Relaxed crystal structures

SrLuCuSe3 (Cmcm), relaxed in r2SCAN+rVV10:
{"group": "Cmcm", "cell": {"a": 4.026, "b": 13.421, "c": 10.36}, "sites": [["Sr", "4c", 0, 0.249, 0.25], ["Lu", "4a", 0, 0, 0], ["Cu", "4c", 0, 0.5295, 0.25], ["Se", "4c", 0, 0.9231, 0.25], ["Se", "8f", 0, 0.362, 0.562]]}

SrLuCuS3 (Cmcm), relaxed in r2SCAN+rVV10:
{"group": "Cmcm", "cell": {"a": 3.874, "b": 12.89, "c": 9.953}, "sites": [["Sr", "4c", 0, 0.252, 0.25], ["Lu", "4a", 0, 0, 0], ["Cu", "4c", 0, 0.5288, 0.25], ["S", "4c", 0, 0.9256, 0.25], ["S", "8f", 0, 0.3642, 0.564]]}

BaLaCuS3 (Cmcm), relaxed in r2SCAN+rVV10:
{"group": "Cmcm", "cell": {"a": 4.131, "b": 13.386, "c": 10.759}, "sites": [["Ba", "4c", 0, 0.2563, 0.25], ["La", "4a", 0, 0, 0], ["Cu", "4c", 0, 0.5335, 0.25], ["S", "4c", 0, 0.9339, 0.25], ["S", "8f", 0, 0.3631, 0.5757]]}

BaBiCuS3 (Cmcm), relaxed in r2SCAN+rVV10:
{"group": "Cmcm", "cell": {"a": 4.064, "b": 13.357, "c": 10.462}, "sites": [["Ba", "4c", 0, 0.2558, 0.25], ["Bi", "4a", 0, 0, 0], ["Cu", "4c", 0, 0.5348, 0.25], ["S", "4c", 0, 0.9351, 0.25], ["S", "8f", 0, 0.3624, 0.5656]]}

SrBiCuS3 (Cmcm), relaxed in r2SCAN+rVV10:
{"group": "Cmcm", "cell": {"a": 3.978, "b": 12.91, "c": 10.423}, "sites": [["Sr", "4c", 0, 0.252, 0.25], ["Bi", "4a", 0, 0, 0], ["Cu", "4c", 0, 0.5316, 0.25], ["S", "4c", 0, 0.9246, 0.25], ["S", "8f", 0, 0.3571, 0.5709]]}

LaCuMgS3 (Cmcm), relaxed in r2SCAN+rVV10:
{"group": "Cmcm", "cell": {"a": 3.88, "b": 12.466, "c": 9.457}, "sites": [["La", "4c", 0, 0.2496, 0.25], ["Mg", "4a", 0, 0, 0], ["Cu", "4c", 0, 0.5243, 0.25], ["S", "4c", 0, 0.9235, 0.25], ["S", "8f", 0, 0.3597, 0.5599]]}

YCuMgS3 (Cmcm), relaxed in r2SCAN+rVV10:
{"group": "Cmcm", "cell": {"a": 3.727, "b": 12.232, "c": 9.397}, "sites": [["Y", "4c", 0, 0.2456, 0.25], ["Mg", "4a", 0, 0, 0], ["Cu", "4c", 0, 0.5217, 0.25], ["S", "4c", 0, 0.9118, 0.25], ["S", "8f", 0, 0.3556, 0.5653]]}

LaCuMgSeS2 (Cmcm), relaxed in r2SCAN+rVV10:
{"group": "Cmcm", "cell": {"a": 3.933, "b": 12.672, "c": 9.713}, "sites": [["La", "4c", 0, 0.2386, 0.25], ["Mg", "4a", 0, 0, 0], ["Cu", "4c", 0, 0.5289, 0.25], ["Se", "4c", 0, 0.9179, 0.25], ["S", "8f", 0, 0.3613, 0.5619]]}

CaLaCuSe2S (Cmcm), relaxed in r2SCAN+rVV10:
{"group": "Cmcm", "cell": {"a": 4.025, "b": 13.012, "c": 10.274}, "sites": [["La", "4c", 0, 0.2602, 0.25], ["Ca", "4a", 0, 0, 0], ["Cu", "4c", 0, 0.5226, 0.25], ["S", "4c", 0, 0.9234, 0.25], ["Se", "8f", 0, 0.3506, 0.5723]]}

LaCuMgTe3 (Cmcm), relaxed in r2SCAN+rVV10:
{"group": "Cmcm", "cell": {"a": 4.297, "b": 13.878, "c": 10.733}, "sites": [["La", "4c", 0, 0.243, 0.25], ["Mg", "4a", 0, 0, 0], ["Cu", "4c", 0, 0.5286, 0.25], ["Te", "4c", 0, 0.92, 0.25], ["Te", "8f", 0, 0.3567, 0.558]]}

SrCuInS3 (Cmcm), relaxed in r2SCAN+rVV10:
{"group": "Cmcm", "cell": {"a": 3.871, "b": 12.639, "c": 10.047}, "sites": [["Sr", "4c", 0, 0.2514, 0.25], ["In", "4a", 0, 0, 0], ["Cu", "4c", 0, 0.5343, 0.25], ["S", "4c", 0, 0.9278, 0.25], ["S", "8f", 0, 0.3646, -0.0562]]}

NaCuSnS3 (Cmcm), relaxed in r2SCAN+rVV10:
{"group": "Cmcm", "cell": {"a": 3.718, "b": 12.462, "c": 10.177}, "sites": [["Na", "4c", 0, 0.2672, 0.25], ["Sn", "4a", 0, 0, 0], ["Cu", "4c", 0, 0.559, 0.25], ["S", "4c", 0, 0.9373, 0.25], ["S", "8f", 0, 0.3628, 0.5491]]}

BaCuInSeS2 (Cmcm), relaxed in r2SCAN+rVV10:
{"group": "Cmcm", "cell": {"a": 4.009, "b": 13.365, "c": 10.31}, "sites": [["Ba", "4c", 0, 0.2445, 0.25], ["In", "4a", 0, 0, 0], ["Cu", "4c", 0, 0.5422, 0.25], ["Se", "4c", 0, 0.9325, 0.25], ["S", "8f", 0, 0.3724, 0.5547]]}
